Relaxed structures from a DFT study of these cases:
- the reaction MoF6 → MoF5* + F* at a full inhibitor layer of acetic acid (bound by AcOH + OH* → C2H3O2* + H2O; 5.4 per nm²), less one molecule per cell, on amorphous Al2O3 with 7.2 OH per nm²
- the reaction [C2H3O2]* + MoF6 → F* + [C2H3O2]MoF5* at a full inhibitor layer of acetic acid (bound by AcOH + OH* → C2H3O2* + H2O; 5.4 per nm²), less one molecule per cell, on amorphous Al2O3 with 7.2 OH per nm²
- the reaction O-H* + MoF6 → O-MoF5* + HF at a full inhibitor layer of acetic acid (bound by AcOH + OH* → C2H3O2* + H2O; 5.4 per nm²), less one molecule per cell, on amorphous Al2O3 with 7.2 OH per nm²
- MoF6 adsorbed on a full inhibitor layer of acetic acid (bound by AcOH + OH* → C2H3O2* + H2O; 5.4 per nm²), less one molecule per cell, on amorphous Al2O3 with 7.2 OH per nm²
- the reaction O-H* + MoF6 → O-MoF5* + HF at a full inhibitor layer of acetic acid (bound by AcOH + OH* → C2H3O2* + H2O; 5.4 per nm²) on amorphous Al2O3 with 7.2 OH per nm²
- the reaction [C2H3O2]* + MoF6 → F* + [C2H3O2]MoF5* at a full inhibitor layer of acetic acid (bound by AcOH + OH* → C2H3O2* + H2O; 5.4 per nm²) on amorphous Al2O3 with 7.2 OH per nm²
- MoF6 adsorbed on a full inhibitor layer of acetic acid (bound by AcOH + OH* → C2H3O2* + H2O; 5.4 per nm²) on amorphous Al2O3 with 7.2 OH per nm²

They can include metastable forms and reference structures, such as a clean host or a free molecule. Learned potentials proposed many of the starting structures, and made any amorphous part.

A slab (Al36C10F6H24MoO66), relaxed in r2SCAN+rVV10 with the first 52 atoms held:
143
Lattice="10.3634 0 0 -0.0736 10.699 0 0 0 27.5" pbc="T T F"
H 0.559 4.656 6
H 9.607 0.713 6.199
H 5.632 10.403 6.731
O 0.467 5.129 6.829
O 9.748 10.666 6.761
H 9.216 6.821 7.071
O 5.081 10.394 7.52
H 5.85 3.325 7.611
H 1.074 0.032 7.696
O 8.667 6.339 7.703
O 9.895 2.857 7.856
O 7.309 9.059 7.923
O 7.394 1.112 8.008
O 5.21 2.731 8.013
O 2.407 3.369 8.13
Al 9.449 4.684 8.081
Al 1.776 5.05 8.104
O 2.843 6.349 8.106
Al 8.641 10.293 8.097
O 1.708 0.529 8.281
Al 1.059 2.227 8.485
Al 5.694 1.061 8.626
O 7.882 4.029 8.639
O 9.609 8.793 8.656
Al 8.473 2.212 8.85
Al 5.698 9.097 8.78
Al 8.071 7.672 8.858
O 3.776 9.044 9.201
Al 3.864 3.176 9.336
O 0.419 4.942 9.326
O 9.387 0.712 9.424
Al 3.141 7.388 9.432
O 4.031 1.361 9.509
O 6.329 7.542 9.528
Al 2.936 10.63 9.5
O 5.972 10.427 9.972
Al 6.879 4.149 10.114
O 0.801 2.328 10.245
O 5.134 4.168 10.174
Al 10.305 8.272 10.16
O 1.593 7.613 10.329
O 9.011 7.104 10.36
O 7.605 2.534 10.503
O 2.728 4.054 10.619
Al 0.226 0.58 10.739
O 4.096 6.629 10.674
Al 0.954 4.024 10.781
O 1.936 10.629 10.955
O 7.274 5.504 11.122
Al 5.875 6.843 11.183
O 9.971 9.604 11.252
Al 4.009 4.947 11.604
Al 5.894 10.167 11.637
Al 8.893 5.899 11.671
O 10.039 4.502 11.927
Al 8.069 1.857 12.107
Al 1.972 7.3 12.099
O 6.37 8.484 12.127
O 9.757 1.266 12.299
O 4.409 10.594 12.505
O 6.838 0.678 12.562
O 2.428 5.659 12.551
O 5.277 5.945 12.622
O 0.299 7.481 12.74
Al 2.566 10.401 12.671
O 4.526 3.643 12.815
Al 10.043 9.144 12.916
O 2.877 8.53 13.019
O 2.344 1.44 13.229
O 7.711 3.203 13.216
O 8.564 5.906 13.408
O 0.897 10.178 13.568
Al 3.509 2.585 13.776
Al 6.064 3.458 13.79
Al 9.466 4.291 13.795
Al 0.485 1.175 13.879
Al 6.902 8.533 13.854
O 8.685 8.598 13.906
Al 5.426 0.373 14.007
Al 2.092 5.402 14.276
Al 5.084 6.115 14.315
O 0.18 2.883 14.365
Al 9.651 6.968 14.404
O 5.11 2.032 14.51
O 0.389 5.521 14.58
O 5.471 7.793 14.647
H 1.516 3.323 14.687
O 2.493 3.717 14.714
Al 3.627 8.312 14.671
O 6.663 10.082 14.704
O 3.421 6.417 14.869
O 4.006 10.126 14.95
O 6.081 4.822 15.021
O 9.328 0.892 15.218
H 3.3 10.587 15.437
O 8.691 4.006 15.499
O 0.371 8.005 15.52
O 1.698 0.941 15.707
O 8.226 6.788 15.721
Al 7.946 10.597 15.77
Al 9.566 2.537 15.963
Al 7.55 5.173 16.033
O 2.459 8.514 16.084
H 8.233 7.494 16.393
C 1.237 8.324 16.366
O 6.969 0.962 16.797
C 1.583 1.532 16.807
O 8.164 9.244 16.933
O 0.666 2.387 17.055
F 1.96 5.673 17.229
F 4.045 4.109 17.298
O 8.48 2.413 17.526
H 3.479 1.831 17.689
C 7.404 1.787 17.67
F 4.356 6.636 17.717
H 2.87 0.186 17.839
O 7.105 5.059 17.761
C 0.828 8.543 17.785
H 0.297 9.495 17.849
C 2.582 1.236 17.884
H 0.144 7.75 18.092
O 9.246 5.559 18.155
C 8.148 9.453 18.246
Mo 3.288 5.329 18.433
H 1.694 8.578 18.439
H 6.744 7.832 18.514
C 8.15 5.209 18.565
H 6.135 3.028 18.809
O 8.62 10.45 18.758
H 5.761 1.285 18.926
H 2.192 1.494 18.865
C 6.557 2.023 18.873
C 7.542 8.343 19.052
F 2.256 4.03 19.196
H 8.333 7.619 19.256
F 2.59 6.574 19.584
F 4.58 4.951 19.686
H 7.18 1.972 19.763
C 7.914 4.922 20.02
H 7.185 8.733 20.003
H 8.334 3.936 20.228
H 6.861 4.926 20.284
H 8.47 5.637 20.623

A slab (Al36C10F6H24MoO66), relaxed in r2SCAN+rVV10 with the first 52 atoms held:
143
Lattice="10.3634 0 0 -0.0736 10.699 0 0 0 27.5" pbc="T T F"
H 0.559 4.656 6
H 9.607 0.713 6.199
H 5.632 10.403 6.731
O 0.467 5.129 6.829
O 9.748 10.666 6.761
H 9.216 6.821 7.071
O 5.081 10.394 7.52
H 5.85 3.325 7.611
H 1.074 0.032 7.696
O 8.667 6.339 7.703
O 9.895 2.857 7.856
O 7.309 9.059 7.923
O 7.394 1.112 8.008
O 5.21 2.731 8.013
O 2.407 3.369 8.13
Al 9.449 4.684 8.081
Al 1.776 5.05 8.104
O 2.843 6.349 8.106
Al 8.641 10.293 8.097
O 1.708 0.529 8.281
Al 1.059 2.227 8.485
Al 5.694 1.061 8.626
O 7.882 4.029 8.639
O 9.609 8.793 8.656
Al 8.473 2.212 8.85
Al 5.698 9.097 8.78
Al 8.071 7.672 8.858
O 3.776 9.044 9.201
Al 3.864 3.176 9.336
O 0.419 4.942 9.326
O 9.387 0.712 9.424
Al 3.141 7.388 9.432
O 4.031 1.361 9.509
O 6.329 7.542 9.528
Al 2.936 10.63 9.5
O 5.972 10.427 9.972
Al 6.879 4.149 10.114
O 0.801 2.328 10.245
O 5.134 4.168 10.174
Al 10.305 8.272 10.16
O 1.593 7.613 10.329
O 9.011 7.104 10.36
O 7.605 2.534 10.503
O 2.728 4.054 10.619
Al 0.226 0.58 10.739
O 4.096 6.629 10.674
Al 0.954 4.024 10.781
O 1.936 10.629 10.955
O 7.274 5.504 11.122
Al 5.875 6.843 11.183
O 9.971 9.604 11.252
Al 4.009 4.947 11.604
Al 5.89 10.168 11.634
Al 8.892 5.91 11.692
O 10.035 4.505 11.929
Al 8.065 1.854 12.088
Al 1.981 7.307 12.097
O 6.391 8.499 12.123
O 9.75 1.276 12.272
O 2.423 5.657 12.52
O 4.409 10.602 12.507
O 6.841 0.677 12.555
O 5.262 5.947 12.635
O 4.532 3.599 12.75
Al 2.562 10.395 12.675
O 0.31 7.46 12.751
Al 10.046 9.108 12.927
O 2.879 8.545 13.019
O 2.327 1.43 13.235
O 7.736 3.194 13.203
O 8.559 5.887 13.445
O 0.878 10.185 13.565
Al 3.522 2.567 13.744
Al 6.065 3.444 13.717
Al 0.457 1.185 13.793
Al 9.461 4.27 13.792
O 8.691 8.547 13.937
Al 6.913 8.568 13.856
Al 5.436 0.38 14.006
Al 2.109 5.4 14.236
O 0.229 2.887 14.326
Al 5.096 6.13 14.35
O 5.121 2.038 14.487
Al 9.628 6.928 14.485
H 1.544 3.33 14.618
O 0.408 5.495 14.591
O 5.483 7.825 14.608
O 2.527 3.724 14.666
Al 3.666 8.344 14.67
O 6.702 10.126 14.716
O 3.409 6.442 14.836
O 6.092 4.775 14.926
O 4.038 10.15 14.955
O 9.416 0.916 15.192
O 8.702 3.931 15.531
H 3.365 10.616 15.486
O 0.39 7.967 15.578
Al 7.988 10.681 15.748
O 1.947 1.082 15.889
O 8.345 6.628 15.881
Al 9.698 2.538 15.959
Al 7.495 5.073 16.003
O 2.457 8.552 16.035
C 1.442 7.824 16.257
H 8.483 7.089 16.744
O 7.049 1.076 16.814
C 1.885 1.944 16.784
O 8.351 9.42 16.891
O 0.832 2.656 16.999
H 1.011 5.905 17.041
O 5.356 6.345 17.159
C 1.524 6.816 17.353
H 3.872 1.527 17.462
H 3.406 3.248 17.452
H 0.495 10.186 17.493
O 8.734 2.282 17.596
H 2.565 6.626 17.606
C 7.585 1.794 17.722
C 3.066 2.23 17.663
O 6.914 4.841 17.679
C 9.149 8.978 17.815
C 5.883 5.602 17.981
H 0.979 7.2 18.218
O 9.055 7.821 18.218
C 10.195 9.928 18.325
F 9.743 4.824 18.448
H 9.818 0.164 18.664
H 2.771 2.194 18.713
H 5.78 2.193 18.755
C 6.824 1.994 18.987
H 0.402 9.478 19.135
C 5.401 5.484 19.397
H 6.858 1.056 19.549
F 1.716 4.549 19.537
H 7.248 2.799 19.577
H 4.978 4.488 19.553
H 4.64 6.231 19.602
F 10.292 2.728 19.956
Mo -0.017 4.548 20.141
H 6.241 5.588 20.084
F 0.098 6.348 20.44
F 8.609 4.539 20.739
F 0.573 4.294 21.864

A slab (Al36C10F6H24MoO66), relaxed in r2SCAN+rVV10 with the first 52 atoms held:
143
Lattice="10.3634 0 0 -0.0736 10.699 0 0 0 27.5" pbc="T T F"
H 0.559 4.656 6
H 9.607 0.713 6.199
H 5.632 10.403 6.731
O 0.467 5.129 6.829
O 9.748 10.666 6.761
H 9.216 6.821 7.071
O 5.081 10.394 7.52
H 5.85 3.325 7.611
H 1.074 0.032 7.696
O 8.667 6.339 7.703
O 9.895 2.857 7.856
O 7.309 9.059 7.923
O 7.394 1.112 8.008
O 5.21 2.731 8.013
O 2.407 3.369 8.13
Al 9.449 4.684 8.081
Al 1.776 5.05 8.104
O 2.843 6.349 8.106
Al 8.641 10.293 8.097
O 1.708 0.529 8.281
Al 1.059 2.227 8.485
Al 5.694 1.061 8.626
O 7.882 4.029 8.639
O 9.609 8.793 8.656
Al 8.473 2.212 8.85
Al 5.698 9.097 8.78
Al 8.071 7.672 8.858
O 3.776 9.044 9.201
Al 3.864 3.176 9.336
O 0.419 4.942 9.326
O 9.387 0.712 9.424
Al 3.141 7.388 9.432
O 4.031 1.361 9.509
O 6.329 7.542 9.528
Al 2.936 10.63 9.5
O 5.972 10.427 9.972
Al 6.879 4.149 10.114
O 0.801 2.328 10.245
O 5.134 4.168 10.174
Al 10.305 8.272 10.16
O 1.593 7.613 10.329
O 9.011 7.104 10.36
O 7.605 2.534 10.503
O 2.728 4.054 10.619
Al 0.226 0.58 10.739
O 4.096 6.629 10.674
Al 0.954 4.024 10.781
O 1.936 10.629 10.955
O 7.274 5.504 11.122
Al 5.875 6.843 11.183
O 9.971 9.604 11.252
Al 4.009 4.947 11.604
Al 5.895 10.17 11.638
Al 8.894 5.899 11.672
O 10.038 4.5 11.926
Al 8.071 1.858 12.105
Al 1.972 7.301 12.1
O 6.369 8.487 12.13
O 9.758 1.267 12.296
O 4.408 10.591 12.508
O 6.836 0.684 12.56
O 2.429 5.66 12.55
O 5.274 5.949 12.625
O 0.294 7.477 12.736
Al 2.565 10.398 12.667
O 4.536 3.639 12.808
Al 10.041 9.14 12.916
O 2.875 8.528 13.028
O 2.348 1.44 13.218
O 7.723 3.202 13.224
O 8.563 5.901 13.411
O 0.899 10.176 13.56
Al 3.513 2.585 13.767
Al 6.07 3.456 13.789
Al 9.459 4.284 13.796
Al 0.49 1.174 13.866
Al 6.898 8.537 13.856
O 8.682 8.601 13.914
Al 5.419 0.373 14.009
Al 2.093 5.401 14.273
Al 5.086 6.115 14.32
O 0.191 2.884 14.358
Al 9.656 6.961 14.406
O 5.111 2.033 14.512
O 0.389 5.512 14.579
H 1.517 3.323 14.669
O 2.497 3.716 14.701
O 5.475 7.792 14.66
Al 3.621 8.311 14.686
O 6.662 10.092 14.702
O 3.42 6.415 14.875
O 6.089 4.819 15.015
O 4.01 10.123 14.963
O 9.354 0.89 15.205
H 3.287 10.589 15.424
O 8.697 3.987 15.525
O 0.394 8.001 15.496
O 1.73 0.929 15.686
O 8.261 6.764 15.736
Al 7.975 10.583 15.742
Al 9.607 2.529 15.964
Al 7.551 5.159 16.044
O 2.462 8.513 16.113
H 8.283 7.483 16.393
C 1.234 8.314 16.373
O 7.032 0.935 16.839
C 1.638 1.529 16.783
O 8.228 9.253 16.897
O 0.735 2.398 17.032
F 1.856 5.625 17.247
F 3.923 4.052 17.305
H 3.598 1.665 17.574
O 8.585 2.347 17.556
C 7.497 1.744 17.712
O 7.008 5.11 17.744
F 4.24 6.578 17.746
C 0.789 8.501 17.784
H 0.182 9.408 17.85
H 2.797 0.132 17.881
C 2.643 1.211 17.85
H 5.733 9.094 17.909
H 6.589 7.582 18.055
H 0.145 7.671 18.079
C 7.808 9.358 18.168
O 9.108 5.647 18.281
C 6.546 8.597 18.449
Mo 3.177 5.265 18.455
H 1.64 8.584 18.455
C 7.964 5.399 18.625
H 2.328 1.583 18.82
H 6.12 2.922 18.771
C 6.682 1.997 18.931
O 8.381 10.041 18.987
H 5.99 1.178 19.108
F 2.123 3.99 19.225
H 6.329 8.588 19.514
F 2.518 6.514 19.622
F 4.483 4.841 19.678
H 7.339 2.136 19.786
C 7.52 5.425 20.057
H 6.672 6.101 20.171
H 7.171 4.438 20.358
H 8.342 5.738 20.694

A slab (Al36C10H24O66), relaxed in r2SCAN+rVV10 with the first 52 atoms held:
136
Lattice="10.3634 0 0 -0.0736 10.699 0 0 0 27.5" pbc="T T F"
H 0.559 4.656 6
H 9.607 0.713 6.199
H 5.632 10.403 6.731
O 0.467 5.129 6.829
O 9.748 10.666 6.761
H 9.216 6.821 7.071
O 5.081 10.394 7.52
H 5.85 3.325 7.611
H 1.074 0.032 7.696
O 8.667 6.339 7.703
O 9.895 2.857 7.856
O 7.309 9.059 7.923
O 7.394 1.112 8.008
O 5.21 2.731 8.013
O 2.407 3.369 8.13
Al 9.449 4.684 8.081
Al 1.776 5.05 8.104
O 2.843 6.349 8.106
Al 8.641 10.293 8.097
O 1.708 0.529 8.281
Al 1.059 2.227 8.485
Al 5.694 1.061 8.626
O 7.882 4.029 8.639
O 9.609 8.793 8.656
Al 8.473 2.212 8.85
Al 5.698 9.097 8.78
Al 8.071 7.672 8.858
O 3.776 9.044 9.201
Al 3.864 3.176 9.336
O 0.419 4.942 9.326
O 9.387 0.712 9.424
Al 3.141 7.388 9.432
O 4.031 1.361 9.509
O 6.329 7.542 9.528
Al 2.936 10.63 9.5
O 5.972 10.427 9.972
Al 6.879 4.149 10.114
O 0.801 2.328 10.245
O 5.134 4.168 10.174
Al 10.305 8.272 10.16
O 1.593 7.613 10.329
O 9.011 7.104 10.36
O 7.605 2.534 10.503
O 2.728 4.054 10.619
Al 0.226 0.58 10.739
O 4.096 6.629 10.674
Al 0.954 4.024 10.781
O 1.936 10.629 10.955
O 7.274 5.504 11.122
Al 5.875 6.843 11.183
O 9.971 9.604 11.252
Al 4.009 4.947 11.604
Al 5.89 10.173 11.639
Al 8.895 5.906 11.677
O 10.039 4.508 11.927
Al 8.073 1.852 12.104
Al 1.972 7.304 12.101
O 6.372 8.491 12.13
O 9.759 1.269 12.289
O 2.431 5.661 12.543
O 4.413 10.592 12.525
O 6.846 0.668 12.573
O 5.27 5.946 12.618
O 0.29 7.469 12.728
Al 2.562 10.401 12.672
O 4.534 3.626 12.793
Al 10.044 9.132 12.921
O 2.873 8.532 13.036
O 2.346 1.437 13.221
O 7.723 3.202 13.209
O 8.563 5.903 13.421
O 0.892 10.183 13.559
Al 3.519 2.574 13.762
Al 6.07 3.455 13.763
Al 9.462 4.285 13.789
Al 0.479 1.177 13.866
Al 6.901 8.553 13.853
O 8.686 8.582 13.931
Al 5.44 0.368 14.028
O 0.193 2.892 14.342
Al 2.104 5.393 14.261
Al 5.079 6.119 14.308
Al 9.653 6.95 14.425
O 5.123 2.034 14.511
O 0.404 5.513 14.59
H 1.521 3.323 14.655
O 2.506 3.711 14.694
O 5.485 7.793 14.653
Al 3.631 8.324 14.693
O 6.685 10.089 14.745
O 3.418 6.42 14.869
O 6.083 4.817 14.972
O 4.018 10.129 14.98
O 9.334 0.912 15.179
O 0.455 8.006 15.443
H 3.302 10.598 15.448
O 8.693 4.001 15.507
O 1.74 0.989 15.725
O 8.323 6.719 15.813
Al 8.021 10.558 15.781
Al 9.595 2.539 15.95
Al 7.519 5.143 16.024
O 2.495 8.469 16.145
C 1.327 8.012 16.345
H 8.262 7.478 16.426
C 1.677 1.696 16.759
O 8.352 9.181 16.897
O 7.102 0.824 16.97
O 0.716 2.499 17.005
H 3.651 2.193 17.308
O 8.547 2.419 17.52
O 6.765 5.067 17.632
C 2.808 1.646 17.742
H 0.099 6.903 17.714
C 1.019 7.483 17.708
C 7.535 1.728 17.76
H 3.126 0.613 17.886
H 1.852 6.867 18.047
C 8.834 9.521 18.092
O 9.554 10.49 18.245
H 0.936 8.327 18.398
H 2.528 2.102 18.687
C 7.503 5.281 18.703
O 8.711 5.446 18.659
H 5.915 2.623 18.754
C 6.757 1.975 19.009
H 8.716 7.618 19.071
H 7.285 8.624 19.225
C 8.377 8.645 19.218
H 6.357 1.04 19.396
H 7.376 2.477 19.747
H 5.823 4.758 19.96
C 6.725 5.364 19.99
H 6.421 6.404 20.128
H 8.753 9.026 20.164
H 7.359 5.086 20.828

A slab (Al36C10H24O66), relaxed in r2SCAN+rVV10 with the first 52 atoms held:
136
Lattice="10.3634 0 0 -0.0736 10.699 0 0 0 27.5" pbc="T T F"
H 0.559 4.656 6
H 9.607 0.713 6.199
H 5.632 10.403 6.731
O 0.467 5.129 6.829
O 9.748 10.666 6.761
H 9.216 6.821 7.071
O 5.081 10.394 7.52
H 5.85 3.325 7.611
H 1.074 0.032 7.696
O 8.667 6.339 7.703
O 9.895 2.857 7.856
O 7.309 9.059 7.923
O 7.394 1.112 8.008
O 5.21 2.731 8.013
O 2.407 3.369 8.13
Al 9.449 4.684 8.081
Al 1.776 5.05 8.104
O 2.843 6.349 8.106
Al 8.641 10.293 8.097
O 1.708 0.529 8.281
Al 1.059 2.227 8.485
Al 5.694 1.061 8.626
O 7.882 4.029 8.639
O 9.609 8.793 8.656
Al 8.473 2.212 8.85
Al 5.698 9.097 8.78
Al 8.071 7.672 8.858
O 3.776 9.044 9.201
Al 3.864 3.176 9.336
O 0.419 4.942 9.326
O 9.387 0.712 9.424
Al 3.141 7.388 9.432
O 4.031 1.361 9.509
O 6.329 7.542 9.528
Al 2.936 10.63 9.5
O 5.972 10.427 9.972
Al 6.879 4.149 10.114
O 0.801 2.328 10.245
O 5.134 4.168 10.174
Al 10.305 8.272 10.16
O 1.593 7.613 10.329
O 9.011 7.104 10.36
O 7.605 2.534 10.503
O 2.728 4.054 10.619
Al 0.226 0.58 10.739
O 4.096 6.629 10.674
Al 0.954 4.024 10.781
O 1.936 10.629 10.955
O 7.274 5.504 11.122
Al 5.875 6.843 11.183
O 9.971 9.604 11.252
Al 4.009 4.947 11.604
Al 5.872 10.166 11.632
Al 8.895 5.908 11.68
O 10.034 4.518 11.908
Al 8.047 1.867 12.086
Al 1.999 7.292 12.109
O 6.4 8.508 12.122
O 9.718 1.265 12.236
O 4.414 10.612 12.543
O 6.843 0.665 12.555
O 2.447 5.64 12.563
O 5.27 5.944 12.622
O 0.324 7.463 12.734
Al 2.56 10.416 12.702
O 4.515 3.608 12.786
Al 10.065 9.111 12.92
O 2.881 8.56 13.032
O 7.713 3.207 13.184
O 2.341 1.425 13.387
O 8.595 5.919 13.43
O 0.867 10.224 13.545
Al 0.4 1.232 13.738
Al 6.073 3.474 13.747
Al 3.558 2.568 13.823
Al 9.462 4.288 13.786
Al 6.951 8.593 13.846
Al 5.536 0.398 14.002
O 8.731 8.557 13.963
O 0.137 2.895 14.236
Al 2.146 5.37 14.295
Al 5.117 6.14 14.33
O 5.18 2.038 14.509
Al 9.719 6.926 14.452
O 0.45 5.492 14.609
O 5.535 7.825 14.603
Al 3.688 8.333 14.661
O 6.806 10.149 14.742
O 3.443 6.472 14.841
O 2.748 3.77 14.857
O 6.107 4.812 14.941
O 4.132 10.142 14.952
O 9.556 0.896 15.264
O 0.581 8.004 15.408
O 8.684 4.008 15.512
H 2.138 3.43 15.568
Al 8.145 10.598 15.797
Al 9.744 2.633 15.909
O 8.529 6.641 15.923
H 3.961 10.377 15.869
Al 7.497 5.17 16.047
O 2.588 8.561 16.134
C 1.424 8.09 16.332
H 8.289 7.484 16.357
O 0.943 3.079 16.751
O 8.386 9.163 16.859
O 7.267 0.92 16.961
O 6.01 6.431 17.087
O 8.873 2.332 17.553
C 1.293 3.93 17.701
O 2.42 4.399 17.733
O 7.022 4.624 17.748
H 0.152 7.11 17.732
C 1.103 7.635 17.717
C 7.808 1.724 17.797
C 6.12 5.535 17.949
H 1.901 6.971 18.056
C 8.671 9.287 18.15
H 9.711 4.656 18.266
H 1.067 8.499 18.384
H 8.468 7.185 18.586
O 9.25 10.253 18.607
C 0.262 4.291 18.737
H 4.301 4.992 18.829
H 6.061 2.084 18.936
H 7.082 8.173 18.998
C 8.174 8.151 19.002
C 7.122 1.908 19.107
C 5.242 5.456 19.146
H -0.021 3.4 19.297
H 0.674 5.042 19.406
H 5.006 6.457 19.502
H 7.229 0.979 19.671
H 7.562 2.733 19.658
H 5.695 4.855 19.931
H 8.549 8.252 20.017

A slab (Al36C10F6H24MoO66), relaxed in r2SCAN+rVV10 with the first 52 atoms held:
143
Lattice="10.3634 0 0 -0.0736 10.699 0 0 0 27.5" pbc="T T F"
H 0.559 4.656 6
H 9.607 0.713 6.199
H 5.632 10.403 6.731
O 0.467 5.129 6.829
O 9.748 10.666 6.761
H 9.216 6.821 7.071
O 5.081 10.394 7.52
H 5.85 3.325 7.611
H 1.074 0.032 7.696
O 8.667 6.339 7.703
O 9.895 2.857 7.856
O 7.309 9.059 7.923
O 7.394 1.112 8.008
O 5.21 2.731 8.013
O 2.407 3.369 8.13
Al 9.449 4.684 8.081
Al 1.776 5.05 8.104
O 2.843 6.349 8.106
Al 8.641 10.293 8.097
O 1.708 0.529 8.281
Al 1.059 2.227 8.485
Al 5.694 1.061 8.626
O 7.882 4.029 8.639
O 9.609 8.793 8.656
Al 8.473 2.212 8.85
Al 5.698 9.097 8.78
Al 8.071 7.672 8.858
O 3.776 9.044 9.201
Al 3.864 3.176 9.336
O 0.419 4.942 9.326
O 9.387 0.712 9.424
Al 3.141 7.388 9.432
O 4.031 1.361 9.509
O 6.329 7.542 9.528
Al 2.936 10.63 9.5
O 5.972 10.427 9.972
Al 6.879 4.149 10.114
O 0.801 2.328 10.245
O 5.134 4.168 10.174
Al 10.305 8.272 10.16
O 1.593 7.613 10.329
O 9.011 7.104 10.36
O 7.605 2.534 10.503
O 2.728 4.054 10.619
Al 0.226 0.58 10.739
O 4.096 6.629 10.674
Al 0.954 4.024 10.781
O 1.936 10.629 10.955
O 7.274 5.504 11.122
Al 5.875 6.843 11.183
O 9.971 9.604 11.252
Al 4.009 4.947 11.604
Al 5.869 10.148 11.638
Al 8.895 5.897 11.662
O 10.034 4.517 11.903
Al 8.096 1.918 12.073
Al 2.008 7.343 12.129
O 6.398 8.506 12.109
O 9.74 1.283 12.227
O 6.925 0.655 12.485
O 2.454 5.691 12.556
O 5.283 5.931 12.617
Al 2.554 10.47 12.694
O 0.342 7.508 12.754
O 4.491 10.595 12.756
O 4.451 3.627 12.856
Al 10.072 9.146 12.934
O 2.893 8.619 13.098
O 2.34 1.5 13.217
O 7.693 3.235 13.164
O 8.58 5.927 13.394
O 0.887 10.262 13.55
Al 0.436 1.281 13.715
Al 6.057 3.569 13.725
Al 9.467 4.315 13.804
Al 6.937 8.613 13.842
Al 5.803 0.575 13.91
O 8.707 8.581 13.931
Al 3.529 2.551 13.989
O 0.153 2.927 14.227
Al 2.122 5.407 14.274
Al 5.097 6.165 14.318
Al 9.649 6.937 14.433
O 5.294 2.095 14.505
O 0.427 5.541 14.59
O 5.509 7.859 14.557
Al 3.678 8.328 14.748
O 6.812 10.178 14.76
O 2.717 3.861 14.89
O 3.423 6.51 14.857
O 6.097 4.869 14.954
O 9.563 0.911 15.226
O 0.427 8.046 15.432
O 8.691 4.004 15.506
H 3.503 0.595 15.595
F 3.062 1.497 15.613
H 2.09 3.551 15.613
O 4.099 10.035 15.612
Al 8.193 10.599 15.822
Al 9.776 2.637 15.914
O 8.463 6.615 15.873
Al 7.471 5.109 16.12
O 2.392 8.556 16.172
H 8.234 7.432 16.358
C 1.256 7.964 16.351
O 0.991 3.056 16.705
O 8.374 9.122 16.826
O 7.386 0.917 17.015
F 4.665 8.104 16.965
O 6.302 6.2 17.316
H 0.097 6.627 17.501
Mo 3.921 9.74 17.481
F 4.543 0.803 17.616
O 8.981 2.346 17.586
C 1.02 7.192 17.591
F 2.288 10.596 17.635
O 6.93 4.181 17.686
H 1.862 6.514 17.757
C 7.957 1.683 17.868
C 1.566 3.261 17.88
O 2.42 4.125 17.997
C 6.204 5.176 18.048
C 8.832 9.254 18.069
H 0.984 7.875 18.442
O 9.534 10.192 18.397
H 8.516 7.194 18.601
F 5.392 9.648 18.615
H 0.768 1.43 18.72
F 3.141 8.711 18.821
H 4.36 4.633 18.876
C 1.146 2.398 19.035
C 8.374 8.19 19.021
C 7.379 1.73 19.236
H 6.296 1.813 19.163
C 5.292 5.103 19.211
H 7.299 8.311 19.172
H 0.343 2.913 19.568
H 5.057 6.103 19.569
H 7.609 0.78 19.724
H 1.99 2.29 19.714
H 7.803 2.551 19.806
H 5.721 4.486 19.999
H 8.902 8.283 19.966
